Relaxed structures from a DFT study of the reaction Si-H* + AlMe2(OiPr) → Si-AlMe(OiPr)* + CH4 (ligand exchange on a hydrogen-ended surface) on Si0.5Ge0.5(100)-(2×1), with one H on each dimer atom

They can include metastable forms and reference structures, such as a clean host or a free molecule. Learned potentials proposed many of the starting structures, and made any amorphous part.

A slab (AlC5Ge28H37OSi28), relaxed in r2SCAN+rVV10 with the first 32 atoms held:
100
Lattice="11.0667 0 0 0 11.0667 0 0 0 27.5" pbc="T T F"
H 3.598 0.842 6.015
H 9.121 0.841 6.005
H 4.704 1.916 6.021
H 10.257 1.954 6.036
H 0.807 3.582 6.037
H 6.372 3.599 6.016
H 1.93 4.685 6.029
H 7.483 4.721 6.046
H 9.133 6.326 6.044
H 3.584 6.371 6
H 4.724 7.489 6.036
H 10.237 7.505 6.044
H 0.831 9.102 6.049
H 6.342 9.119 6.042
H 1.928 10.234 6.016
H 7.467 10.225 6.018
Ge 2.767 0 6.959
Ge 8.3 0 6.959
Si 0 2.767 6.959
Ge 5.533 2.767 6.959
Ge 2.767 5.533 6.959
Si 8.3 5.533 6.959
Si 0 8.3 6.959
Si 5.533 8.3 6.959
Si 1.383 1.383 8.343
Ge 6.917 1.383 8.343
Si 4.15 4.15 8.343
Ge 9.683 4.15 8.343
Si 1.383 6.917 8.343
Si 6.917 6.917 8.343
Ge 4.15 9.683 8.343
Ge 9.683 9.683 8.343
Si 2.724 2.807 9.674
Si 0.05 5.513 9.702
Ge 5.534 5.533 9.721
Ge 2.752 8.279 9.743
Si 8.259 8.304 9.688
Si 5.551 11.047 9.713
Ge 11.064 0.046 9.761
Ge 8.334 2.739 9.787
Ge 4.119 1.386 10.982
Ge 9.665 6.9 10.986
Si 1.365 4.125 11.134
Si 6.935 4.161 11.059
Si 1.393 9.702 11.059
Si 9.716 1.397 11.233
Ge 4.162 6.919 11.22
Ge 6.911 9.67 11.168
Ge 5.538 2.773 12.363
Si 8.283 5.54 12.355
Ge 11.051 8.323 12.367
Si 2.771 11.059 12.352
Si 0.033 2.766 12.585
Ge 2.728 5.487 12.61
Si 5.543 8.307 12.632
Ge 8.339 11.063 12.644
Si 1.467 1.297 13.823
Si 6.989 6.838 13.832
Si 4.093 9.779 13.825
Ge 6.827 1.443 13.941
Ge 4.223 4.072 13.94
Ge 9.63 4.239 13.86
Ge 1.284 6.975 13.924
Si 9.768 9.598 13.923
Si 0.541 10.561 15.022
Si 4.997 0.451 15.115
Si 6.055 5.085 15.102
Si 10.527 6.047 15.146
Ge 8.792 7.765 15.125
Ge 2.294 8.854 15.107
Ge 3.269 2.175 15.151
Ge 7.764 3.338 15.163
H 8.296 0.243 16.371
H 5.337 0.027 16.503
H 5.71 5.502 16.493
H 10.87 5.657 16.543
H 8.344 8.116 16.549
H 0.255 10.945 16.453
H 2.851 2.523 16.584
H 10.954 2.793 16.604
H 8.157 3.022 16.611
H 2.691 8.54 16.555
C 8.459 0.154 17.451
C 10.949 2.532 17.668
H 10.578 8.649 17.718
H 8.261 10.18 17.722
H 7.685 0.765 17.927
Al 10.249 0.74 17.986
H 0.904 2.639 18.039
H 10.338 3.29 18.169
H 1.123 8.516 18.442
C 0.052 8.497 18.656
H 10.858 7.507 19.039
O 0.024 10.861 19.134
C 10.771 9.587 19.66
H 9.69 9.538 19.864
H 1.528 9.425 20.785
C 0.452 9.398 20.968
H 0.199 8.442 21.431
H 0.204 10.2 21.664

A slab (AlC5Ge28H37OSi28), relaxed in r2SCAN+rVV10 with the first 32 atoms held:
100
Lattice="11.0667 0 0 0 11.0667 0 0 0 27.5" pbc="T T F"
H 3.598 0.842 6.015
H 9.121 0.841 6.005
H 4.704 1.916 6.021
H 10.257 1.954 6.036
H 0.807 3.582 6.037
H 6.372 3.599 6.016
H 1.93 4.685 6.029
H 7.483 4.721 6.046
H 9.133 6.326 6.044
H 3.584 6.371 6
H 4.724 7.489 6.036
H 10.237 7.505 6.044
H 0.831 9.102 6.049
H 6.342 9.119 6.042
H 1.928 10.234 6.016
H 7.467 10.225 6.018
Ge 2.767 0 6.959
Ge 8.3 0 6.959
Si 0 2.767 6.959
Ge 5.533 2.767 6.959
Ge 2.767 5.533 6.959
Si 8.3 5.533 6.959
Si 0 8.3 6.959
Si 5.533 8.3 6.959
Si 1.383 1.383 8.343
Ge 6.917 1.383 8.343
Si 4.15 4.15 8.343
Ge 9.683 4.15 8.343
Si 1.383 6.917 8.343
Si 6.917 6.917 8.343
Ge 4.15 9.683 8.343
Ge 9.683 9.683 8.343
Si 2.724 2.807 9.677
Si 0.049 5.512 9.703
Ge 5.532 5.534 9.721
Ge 2.755 8.276 9.74
Si 8.258 8.304 9.689
Si 5.55 11.047 9.713
Ge 11.065 0.045 9.76
Ge 8.332 2.742 9.786
Ge 4.118 1.381 10.984
Ge 9.667 6.901 10.987
Si 1.365 4.128 11.137
Si 6.933 4.166 11.059
Si 1.399 9.699 11.052
Si 9.716 1.4 11.227
Ge 4.16 6.917 11.223
Ge 6.906 9.67 11.17
Ge 5.539 2.771 12.361
Si 8.279 5.546 12.357
Ge 11.062 8.321 12.362
Si 2.77 11.051 12.354
Si 0.034 2.764 12.582
Ge 2.721 5.495 12.619
Si 5.532 8.31 12.637
Ge 8.344 11.063 12.635
Si 1.457 1.28 13.815
Si 6.991 6.855 13.84
Si 4.079 9.771 13.841
Ge 6.83 1.438 13.935
Ge 4.209 4.059 13.937
Ge 9.629 4.243 13.853
Ge 1.286 6.988 13.943
Si 9.788 9.61 13.9
Si 4.999 0.45 15.108
Ge 3.258 2.154 15.14
Si 6.06 5.069 15.064
Si 10.515 6.054 15.139
Ge 8.807 7.792 15.111
Ge 2.271 8.876 15.139
Si 0.512 10.588 15.071
Ge 7.778 3.324 15.168
H 2.602 5.233 16.258
H 5.351 0.052 16.5
H 5.694 5.539 16.453
H 10.811 5.658 16.543
H 8.411 8.184 16.538
H 0.159 11.01 16.459
H 2.83 2.468 16.577
H 8.174 3.005 16.617
H 2.681 8.548 16.581
H 6.028 8.317 17.114
C 2.597 5.279 17.353
H 2.131 6.228 17.628
H 5.254 2.793 17.68
H 1.941 4.472 17.689
H 7.435 6.318 18.038
Al 4.391 5.183 18.123
C 5.931 8.668 18.147
H 4.98 9.195 18.236
H 6.743 9.371 18.351
C 5.314 3.505 18.511
H 6.371 3.651 18.744
O 4.86 6.656 18.816
C 7.273 6.72 19.043
C 5.957 7.484 19.102
H 8.117 7.37 19.285
H 4.859 3.005 19.373
H 7.265 5.888 19.748
H 5.828 7.864 20.126

A slab (AlC5Ge28H37OSi28), relaxed in r2SCAN+rVV10 with the first 32 atoms held:
100
Lattice="11.0667 0 0 0 11.0667 0 0 0 27.5" pbc="T T F"
H 3.598 0.842 6.015
H 9.121 0.841 6.005
H 4.704 1.916 6.021
H 10.257 1.954 6.036
H 0.807 3.582 6.037
H 6.372 3.599 6.016
H 1.93 4.685 6.029
H 7.483 4.721 6.046
H 9.133 6.326 6.044
H 3.584 6.371 6
H 4.724 7.489 6.036
H 10.237 7.505 6.044
H 0.831 9.102 6.049
H 6.342 9.119 6.042
H 1.928 10.234 6.016
H 7.467 10.225 6.018
Ge 2.767 0 6.959
Ge 8.3 0 6.959
Si 0 2.767 6.959
Ge 5.533 2.767 6.959
Ge 2.767 5.533 6.959
Si 8.3 5.533 6.959
Si 0 8.3 6.959
Si 5.533 8.3 6.959
Si 1.383 1.383 8.343
Ge 6.917 1.383 8.343
Si 4.15 4.15 8.343
Ge 9.683 4.15 8.343
Si 1.383 6.917 8.343
Si 6.917 6.917 8.343
Ge 4.15 9.683 8.343
Ge 9.683 9.683 8.343
Si 2.726 2.808 9.675
Si 0.052 5.513 9.701
Ge 5.534 5.532 9.722
Ge 2.755 8.276 9.741
Si 8.258 8.304 9.687
Si 5.549 11.049 9.714
Ge 11.064 0.045 9.76
Ge 8.331 2.741 9.787
Ge 4.119 1.386 10.987
Ge 9.668 6.902 10.981
Si 1.371 4.13 11.135
Si 6.932 4.163 11.064
Si 1.396 9.699 11.053
Si 9.713 1.398 11.228
Ge 4.163 6.917 11.223
Ge 6.904 9.667 11.168
Si 2.769 11.053 12.35
Ge 5.535 2.775 12.375
Si 8.286 5.545 12.353
Ge 11.055 8.322 12.36
Si 0.038 2.767 12.572
Ge 2.728 5.496 12.624
Si 5.534 8.308 12.64
Ge 8.337 11.058 12.635
Si 1.457 1.287 13.806
Ge 9.641 4.241 13.845
Si 7 6.851 13.836
Si 4.078 9.774 13.839
Ge 6.827 1.432 13.941
Ge 1.284 6.99 13.935
Si 9.779 9.606 13.904
Ge 4.213 4.067 13.963
Si 4.991 0.448 15.118
Ge 3.246 2.159 15.149
Si 6.095 5.059 15.067
Si 10.527 6.047 15.14
Ge 8.809 7.782 15.123
Ge 2.251 8.891 15.121
Si 0.499 10.603 15.059
Ge 7.802 3.312 15.158
H 5.339 0.03 16.506
H 5.807 5.524 16.474
H 10.854 5.647 16.538
H 3.03 5.855 16.452
H 0.156 11.019 16.451
H 2.791 2.475 16.578
H 8.197 3.006 16.608
H 8.393 8.157 16.552
H 2.624 8.572 16.574
H 5.498 2.69 17.288
H 6.161 8.021 17.378
H 2.241 4.693 17.505
C 2.959 5.518 17.493
H 4.438 8.095 17.795
H 2.518 6.345 18.056
Al 4.712 4.972 18.19
C 5.451 8.267 18.171
C 5.277 3.105 18.277
H 5.551 9.33 18.402
H 4.498 2.465 18.703
H 6.178 2.984 18.884
O 5.684 6.038 19.092
C 5.707 7.412 19.405
H 6.715 7.638 19.778
H 3.691 7.51 20.163
C 4.708 7.716 20.511
H 4.76 8.763 20.815
H 4.907 7.092 21.383

A slab (AlC5Ge28H37OSi28), relaxed in r2SCAN+rVV10 with the first 32 atoms held:
100
Lattice="11.0667 0 0 0 11.0667 0 0 0 27.5" pbc="T T F"
H 3.598 0.842 6.015
H 9.121 0.841 6.006
H 4.704 1.916 6.021
H 10.257 1.954 6.036
H 0.807 3.582 6.037
H 6.372 3.599 6.017
H 1.93 4.685 6.029
H 7.483 4.721 6.046
H 9.133 6.326 6.044
H 3.584 6.371 6
H 4.724 7.488 6.036
H 10.237 7.505 6.044
H 0.831 9.102 6.049
H 6.342 9.119 6.042
H 1.928 10.234 6.017
H 7.467 10.225 6.018
Ge 2.767 0 6.959
Ge 8.3 0 6.959
Si 0 2.767 6.959
Ge 5.533 2.767 6.959
Ge 2.767 5.533 6.959
Si 8.3 5.533 6.959
Si 0 8.3 6.959
Si 5.533 8.3 6.959
Si 1.383 1.383 8.343
Ge 6.917 1.383 8.343
Si 4.15 4.15 8.343
Ge 9.683 4.15 8.343
Si 1.383 6.917 8.343
Si 6.917 6.917 8.343
Ge 4.15 9.683 8.343
Ge 9.683 9.683 8.343
Si 2.726 2.807 9.674
Si 0.051 5.513 9.702
Ge 5.532 5.534 9.721
Ge 2.754 8.277 9.742
Si 8.257 8.304 9.687
Si 5.55 11.046 9.714
Ge 11.065 0.045 9.76
Ge 8.332 2.741 9.788
Ge 4.118 1.383 10.983
Ge 9.666 6.902 10.982
Si 1.371 4.131 11.134
Si 6.931 4.163 11.06
Si 1.396 9.701 11.056
Si 9.716 1.398 11.228
Ge 4.162 6.917 11.224
Ge 6.904 9.664 11.169
Ge 5.535 2.771 12.366
Si 8.28 5.547 12.351
Ge 11.053 8.323 12.361
Si 2.77 11.055 12.354
Si 0.042 2.766 12.573
Ge 2.726 5.497 12.624
Si 5.532 8.306 12.643
Ge 8.34 11.054 12.631
Si 1.459 1.288 13.815
Ge 9.641 4.243 13.836
Si 6.996 6.848 13.842
Si 4.079 9.776 13.841
Ge 6.828 1.427 13.93
Ge 1.282 6.992 13.937
Si 9.777 9.606 13.906
Ge 4.215 4.062 13.953
Si 4.999 0.449 15.119
Ge 7.806 3.302 15.142
Si 6.094 5.045 15.064
Si 10.52 6.048 15.138
Ge 8.802 7.783 15.125
Ge 2.254 8.892 15.125
Si 0.5 10.6 15.062
Ge 3.257 2.16 15.152
H 2.798 5.776 16.242
H 5.353 0.035 16.507
H 5.807 5.435 16.492
H 10.839 5.637 16.533
H 8.377 8.159 16.55
H 0.155 11.015 16.454
H 2.821 2.486 16.587
H 8.217 2.985 16.585
H 2.645 8.58 16.574
H 5.412 8.277 16.779
C 2.847 5.68 17.333
H 5.339 2.994 17.585
H 2.571 4.652 17.578
H 2.062 6.331 17.73
C 5.373 7.969 17.83
Al 4.604 6.188 18.03
H 6.39 8.016 18.227
H 4.782 8.729 18.352
C 5.673 2.837 18.616
H 6.757 2.969 18.647
H 5.435 1.808 18.895
O 5.343 5.153 19.166
H 3.915 3.693 19.489
C 5.006 3.835 19.552
C 5.438 3.624 20.993
H 6.518 3.761 21.078
H 5.184 2.62 21.336
H 4.949 4.349 21.644

A slab (AlC4Ge28H33OSi28), relaxed in r2SCAN+rVV10 with the first 32 atoms held:
95
Lattice="11.0667 0 0 0 11.0667 0 0 0 27.5" pbc="T T F"
H 3.598 0.842 6.015
H 9.121 0.841 6.005
H 4.704 1.916 6.021
H 10.257 1.954 6.036
H 0.807 3.582 6.037
H 6.372 3.599 6.016
H 1.93 4.685 6.029
H 7.483 4.721 6.046
H 9.133 6.326 6.044
H 3.584 6.371 6
H 4.724 7.489 6.036
H 10.237 7.505 6.044
H 0.831 9.102 6.049
H 6.342 9.119 6.042
H 1.928 10.234 6.016
H 7.467 10.225 6.018
Ge 2.767 0 6.959
Ge 8.3 0 6.959
Si 0 2.767 6.959
Ge 5.533 2.767 6.959
Ge 2.767 5.533 6.959
Si 8.3 5.533 6.959
Si 0 8.3 6.959
Si 5.533 8.3 6.959
Si 1.383 1.383 8.343
Ge 6.917 1.383 8.343
Si 4.15 4.15 8.343
Ge 9.683 4.15 8.343
Si 1.383 6.917 8.343
Si 6.917 6.917 8.343
Ge 4.15 9.683 8.343
Ge 9.683 9.683 8.343
Si 2.725 2.806 9.675
Si 0.053 5.512 9.702
Ge 5.532 5.534 9.721
Ge 2.753 8.278 9.741
Si 8.258 8.304 9.688
Si 5.55 11.046 9.715
Ge 11.064 0.046 9.761
Ge 8.332 2.741 9.785
Ge 4.117 1.381 10.986
Ge 9.668 6.9 10.982
Si 1.369 4.127 11.136
Si 6.933 4.163 11.058
Si 1.396 9.702 11.056
Si 9.713 1.399 11.229
Ge 4.162 6.923 11.221
Ge 6.905 9.666 11.172
Si 8.283 5.545 12.349
Ge 5.535 2.774 12.362
Ge 11.049 8.327 12.361
Si 2.77 11.053 12.358
Si 0.034 2.765 12.578
Ge 2.732 5.494 12.616
Si 5.538 8.305 12.645
Ge 8.337 11.062 12.639
Si 1.457 1.288 13.816
Ge 9.628 4.239 13.847
Si 6.983 6.821 13.832
Si 4.082 9.776 13.847
Ge 6.822 1.442 13.937
Ge 4.24 4.085 13.944
Ge 1.283 6.987 13.922
Si 9.778 9.609 13.914
Si 4.986 0.467 15.118
Ge 3.251 2.19 15.135
Si 10.52 6.051 15.128
Ge 8.789 7.777 15.108
Ge 2.257 8.877 15.122
Si 0.507 10.596 15.07
Ge 7.764 3.339 15.156
Si 6.051 5.107 15.165
H 5.336 0.063 16.513
H 10.86 5.654 16.527
H 8.363 8.133 16.545
H 0.168 11.008 16.465
H 2.807 2.529 16.565
H 8.199 2.974 16.587
H 2.642 8.533 16.571
H 5.381 8.469 17.008
Al 5.558 5.941 17.411
H 5.372 3.002 17.602
C 5.429 7.818 17.884
H 4.545 8.007 18.498
H 6.3 8.124 18.471
C 5.343 3.375 18.642
O 5.36 4.793 18.636
H 3.19 3.332 18.775
H 7.481 3.203 18.887
H 3.972 1.82 19.264
C 4.052 2.909 19.292
H 6.577 1.767 19.39
C 6.568 2.859 19.374
H 4.024 3.238 20.333
H 6.565 3.225 20.403

A slab (AlC4Ge28H33OSi28), relaxed in r2SCAN+rVV10 with the first 32 atoms held:
95
Lattice="11.0667 0 0 0 11.0667 0 0 0 27.5" pbc="T T F"
H 3.598 0.842 6.015
H 9.121 0.841 6.005
H 4.704 1.916 6.021
H 10.257 1.954 6.036
H 0.807 3.582 6.037
H 6.372 3.599 6.016
H 1.93 4.685 6.029
H 7.483 4.721 6.046
H 9.133 6.326 6.044
H 3.584 6.371 6
H 4.724 7.489 6.036
H 10.237 7.505 6.044
H 0.831 9.102 6.049
H 6.342 9.119 6.042
H 1.928 10.234 6.016
H 7.467 10.225 6.018
Ge 2.767 0 6.959
Ge 8.3 0 6.959
Si 0 2.767 6.959
Ge 5.533 2.767 6.959
Ge 2.767 5.533 6.959
Si 8.3 5.533 6.959
Si 0 8.3 6.959
Si 5.533 8.3 6.959
Si 1.383 1.383 8.343
Ge 6.917 1.383 8.343
Si 4.15 4.15 8.343
Ge 9.683 4.15 8.343
Si 1.383 6.917 8.343
Si 6.917 6.917 8.343
Ge 4.15 9.683 8.343
Ge 9.683 9.683 8.343
Si 2.725 2.805 9.674
Si 0.051 5.511 9.704
Ge 5.534 5.533 9.721
Ge 2.755 8.277 9.741
Si 8.258 8.302 9.686
Si 5.55 11.046 9.716
Ge 11.064 0.05 9.759
Ge 8.332 2.741 9.787
Ge 4.118 1.384 10.986
Ge 9.664 6.9 10.983
Si 1.398 9.707 11.049
Si 1.37 4.125 11.136
Si 6.933 4.163 11.062
Si 9.715 1.401 11.231
Ge 4.163 6.918 11.223
Ge 6.906 9.663 11.169
Ge 11.052 8.332 12.348
Ge 5.533 2.776 12.367
Si 8.281 5.544 12.357
Si 2.771 11.053 12.356
Si 0.038 2.765 12.584
Ge 2.729 5.491 12.617
Si 5.54 8.301 12.644
Ge 8.341 11.056 12.634
Si 1.46 1.282 13.821
Si 6.993 6.831 13.848
Si 4.081 9.769 13.84
Ge 6.828 1.433 13.928
Ge 9.64 4.25 13.853
Ge 1.262 6.979 13.906
Si 9.784 9.604 13.906
Ge 4.225 4.075 13.956
Si 4.997 0.45 15.111
Ge 3.26 2.168 15.145
Si 6.072 5.069 15.121
Ge 8.811 7.772 15.116
Ge 2.259 8.858 15.11
Si 0.512 10.584 15.067
Ge 7.787 3.316 15.15
Si 10.547 6.036 15.192
H 5.35 0.037 16.502
H 5.733 5.481 16.517
H 8.362 8.176 16.53
H 0.168 10.994 16.462
H 2.829 2.496 16.584
H 8.202 2.96 16.588
H 2.649 8.513 16.56
H 2.782 5.198 17.011
Al 0.268 5.474 17.438
H 8.394 5.499 17.644
C 2.145 5.292 17.894
H 2.48 6.175 18.447
H 2.32 4.424 18.536
O 10.182 5.316 18.666
C 8.771 5.468 18.682
H 8.875 7.618 18.845
H 8.447 3.344 18.895
H 7.067 4.34 19.384
C 8.157 4.273 19.387
C 8.415 6.776 19.365
H 7.334 6.928 19.375
H 8.503 4.236 20.422
H 8.778 6.766 20.395

A slab (AlC4Ge28H33OSi28), relaxed in r2SCAN+rVV10 with the first 32 atoms held:
95
Lattice="11.0667 0 0 0 11.0667 0 0 0 27.5" pbc="T T F"
H 3.598 0.842 6.015
H 9.121 0.841 6.005
H 4.704 1.916 6.021
H 10.257 1.954 6.036
H 0.807 3.582 6.037
H 6.372 3.599 6.016
H 1.93 4.685 6.029
H 7.483 4.721 6.046
H 9.133 6.326 6.044
H 3.584 6.371 6
H 4.724 7.489 6.036
H 10.237 7.505 6.044
H 0.831 9.102 6.049
H 6.342 9.119 6.042
H 1.928 10.234 6.016
H 7.467 10.225 6.018
Ge 2.767 0 6.959
Ge 8.3 0 6.959
Si 0 2.767 6.959
Ge 5.533 2.767 6.959
Ge 2.767 5.533 6.959
Si 8.3 5.533 6.959
Si 0 8.3 6.959
Si 5.533 8.3 6.959
Si 1.383 1.383 8.343
Ge 6.917 1.383 8.343
Si 4.15 4.15 8.343
Ge 9.683 4.15 8.343
Si 1.383 6.917 8.343
Si 6.917 6.917 8.343
Ge 4.15 9.683 8.343
Ge 9.683 9.683 8.343
Si 2.724 2.806 9.676
Si 0.053 5.511 9.701
Ge 5.532 5.535 9.721
Ge 2.753 8.279 9.741
Si 8.259 8.304 9.689
Si 5.55 11.045 9.713
Ge 11.064 0.046 9.762
Ge 8.332 2.741 9.785
Ge 4.117 1.378 10.984
Ge 9.67 6.9 10.983
Si 1.366 4.127 11.138
Si 6.932 4.162 11.057
Si 1.396 9.702 11.057
Si 9.713 1.401 11.23
Ge 4.16 6.922 11.221
Ge 6.907 9.669 11.172
Si 8.281 5.545 12.347
Ge 5.534 2.772 12.358
Ge 11.052 8.325 12.363
Si 2.768 11.055 12.359
Ge 8.339 0 12.64
Si 0.032 2.764 12.584
Ge 2.731 5.49 12.615
Si 5.537 8.307 12.64
Si 1.462 1.291 13.824
Si 6.984 6.827 13.826
Si 4.085 9.777 13.844
Ge 6.821 1.447 13.939
Ge 4.24 4.082 13.937
Ge 9.621 4.242 13.852
Ge 1.284 6.982 13.928
Si 9.781 9.612 13.912
Si 4.986 0.467 15.116
Ge 3.256 2.195 15.146
Si 10.511 6.057 15.129
Ge 8.786 7.786 15.104
Ge 2.264 8.874 15.122
Si 0.51 10.595 15.073
Ge 7.757 3.343 15.169
Si 6.047 5.114 15.15
H 5.34 0.055 16.507
H 10.83 5.663 16.531
H 8.364 8.149 16.538
H 0.168 11.001 16.469
H 2.824 2.528 16.581
H 8.184 2.989 16.606
H 2.66 8.529 16.571
H 5.572 8.493 17.132
Al 5.186 5.971 17.254
C 5.464 7.77 17.946
H 1.596 4.413 17.955
O 4.199 4.842 18.037
H 1.887 6.152 18.107
H 6.382 7.829 18.54
C 1.913 5.2 18.644
H 4.638 8.101 18.581
C 3.316 4.906 19.146
H 3.085 2.773 19.241
H 1.199 5.251 19.469
H 3.629 5.72 19.82
C 3.389 3.59 19.899
H 4.408 3.397 20.235
H 2.73 3.603 20.769

A slab (AlC4Ge28H33OSi28), relaxed in r2SCAN+rVV10 with the first 32 atoms held:
95
Lattice="11.0667 0 0 0 11.0667 0 0 0 27.5" pbc="T T F"
H 3.598 0.842 6.015
H 9.121 0.841 6.006
H 4.704 1.916 6.021
H 10.257 1.954 6.036
H 0.807 3.582 6.037
H 6.372 3.599 6.017
H 1.93 4.685 6.029
H 7.483 4.721 6.046
H 9.133 6.326 6.044
H 3.584 6.371 6
H 4.724 7.488 6.036
H 10.237 7.505 6.044
H 0.831 9.102 6.049
H 6.342 9.119 6.042
H 1.928 10.234 6.017
H 7.467 10.225 6.018
Ge 2.767 0 6.959
Ge 8.3 0 6.959
Si 0 2.767 6.959
Ge 5.533 2.767 6.959
Ge 2.767 5.533 6.959
Si 8.3 5.533 6.959
Si 0 8.3 6.959
Si 5.533 8.3 6.959
Si 1.383 1.383 8.343
Ge 6.917 1.383 8.343
Si 4.15 4.15 8.343
Ge 9.683 4.15 8.343
Si 1.383 6.917 8.343
Si 6.917 6.917 8.343
Ge 4.15 9.683 8.343
Ge 9.683 9.683 8.343
Si 2.724 2.807 9.675
Si 0.05 5.511 9.703
Ge 5.533 5.534 9.721
Ge 2.752 8.279 9.74
Si 8.259 8.302 9.689
Si 5.552 11.046 9.714
Ge 11.063 0.046 9.761
Ge 8.332 2.74 9.786
Ge 4.12 1.384 10.98
Ge 9.664 6.897 10.986
Si 1.366 4.127 11.137
Si 6.934 4.163 11.059
Si 1.395 9.701 11.054
Si 9.714 1.401 11.23
Ge 4.16 6.921 11.22
Ge 6.908 9.667 11.172
Si 2.769 11.059 12.347
Ge 5.534 2.776 12.361
Si 8.28 5.541 12.359
Ge 11.05 8.325 12.36
Si 0.036 2.764 12.584
Ge 2.725 5.496 12.614
Si 5.534 8.307 12.639
Ge 8.345 11.06 12.639
Si 1.451 1.271 13.812
Si 6.987 6.84 13.838
Si 4.076 9.779 13.831
Ge 6.826 1.438 13.929
Ge 4.224 4.079 13.943
Ge 9.632 4.238 13.861
Ge 1.279 6.99 13.928
Si 9.797 9.617 13.913
Si 4.989 0.459 15.104
Ge 3.25 2.176 15.129
Si 6.061 5.081 15.11
Si 10.517 6.06 15.14
Ge 8.793 7.794 15.109
Ge 2.253 8.889 15.117
Si 0.494 10.619 15.123
Ge 7.768 3.326 15.159
H 5.338 0.046 16.497
H 5.717 5.493 16.503
H 10.856 5.671 16.542
H 8.35 8.163 16.533
H 2.684 8.526 16.549
H 2.827 2.509 16.572
H 8.162 2.981 16.605
H 10.875 2.906 16.97
Al 11.06 0.381 17.374
H 10.871 8.508 17.56
C 10.963 2.26 17.847
H 0.802 2.561 18.383
H 10.115 2.461 18.507
C 10.854 8.88 18.6
O 10.824 10.298 18.593
H 1.935 8.796 18.806
H 8.706 8.753 18.787
H 1.102 7.317 19.309
H 9.564 7.275 19.255
C 1.046 8.408 19.305
C 9.598 8.366 19.281
H 9.582 8.693 20.323
H 1.047 8.763 20.338

A slab (AlC4Ge28H33OSi28), relaxed in r2SCAN+rVV10 with the first 32 atoms held:
95
Lattice="11.0667 0 0 0 11.0667 0 0 0 27.5" pbc="T T F"
H 3.598 0.842 6.015
H 9.121 0.841 6.006
H 4.704 1.916 6.021
H 10.257 1.954 6.036
H 0.807 3.582 6.037
H 6.372 3.599 6.017
H 1.93 4.685 6.029
H 7.483 4.721 6.046
H 9.133 6.326 6.044
H 3.584 6.371 6
H 4.724 7.488 6.036
H 10.237 7.505 6.044
H 0.831 9.102 6.049
H 6.342 9.119 6.042
H 1.928 10.234 6.017
H 7.467 10.225 6.018
Ge 2.767 0 6.959
Ge 8.3 0 6.959
Si 0 2.767 6.959
Ge 5.533 2.767 6.959
Ge 2.767 5.533 6.959
Si 8.3 5.533 6.959
Si 0 8.3 6.959
Si 5.533 8.3 6.959
Si 1.383 1.383 8.343
Ge 6.917 1.383 8.343
Si 4.15 4.15 8.343
Ge 9.683 4.15 8.343
Si 1.383 6.917 8.343
Si 6.917 6.917 8.343
Ge 4.15 9.683 8.343
Ge 9.683 9.683 8.343
Si 2.724 2.807 9.675
Si 0.05 5.512 9.703
Ge 5.533 5.534 9.722
Ge 2.752 8.279 9.74
Si 8.258 8.302 9.689
Si 5.552 11.046 9.714
Ge 11.063 0.047 9.761
Ge 8.332 2.741 9.786
Ge 4.12 1.384 10.98
Ge 9.663 6.896 10.986
Si 1.365 4.127 11.137
Si 6.934 4.163 11.06
Si 1.394 9.701 11.054
Si 9.713 1.401 11.231
Ge 4.16 6.921 11.22
Ge 6.909 9.667 11.172
Si 2.769 11.059 12.347
Ge 5.533 2.776 12.362
Si 8.28 5.541 12.36
Ge 11.049 8.325 12.359
Si 0.035 2.764 12.584
Ge 2.725 5.495 12.614
Si 5.534 8.307 12.639
Ge 8.344 11.06 12.64
Si 1.45 1.272 13.812
Si 6.987 6.841 13.841
Si 4.076 9.779 13.831
Ge 6.825 1.438 13.931
Ge 4.222 4.079 13.944
Ge 9.631 4.239 13.862
Ge 1.278 6.99 13.927
Si 9.797 9.617 13.912
Si 4.988 0.459 15.106
Ge 3.247 2.177 15.131
Si 6.058 5.083 15.111
Si 10.518 6.059 15.142
Ge 8.794 7.795 15.111
Ge 2.255 8.886 15.116
Si 0.496 10.617 15.123
Ge 7.765 3.327 15.16
H 5.335 0.045 16.498
H 5.713 5.494 16.504
H 10.858 5.671 16.543
H 8.356 8.167 16.535
H 2.687 8.52 16.546
H 2.821 2.507 16.574
H 8.155 2.985 16.607
H 10.832 2.885 17.005
Al 11.05 0.355 17.379
H 11.02 8.473 17.56
C 10.899 2.225 17.873
H 10.023 2.399 18.502
H 0.71 2.532 18.45
C 10.976 8.844 18.6
O 10.852 10.258 18.591
H 8.843 8.561 18.782
H 2.056 8.924 18.819
H 9.805 7.153 19.261
H 1.339 7.378 19.298
C 9.759 8.244 19.281
C 1.197 8.461 19.307
H 9.717 8.575 20.32
H 1.165 8.802 20.344
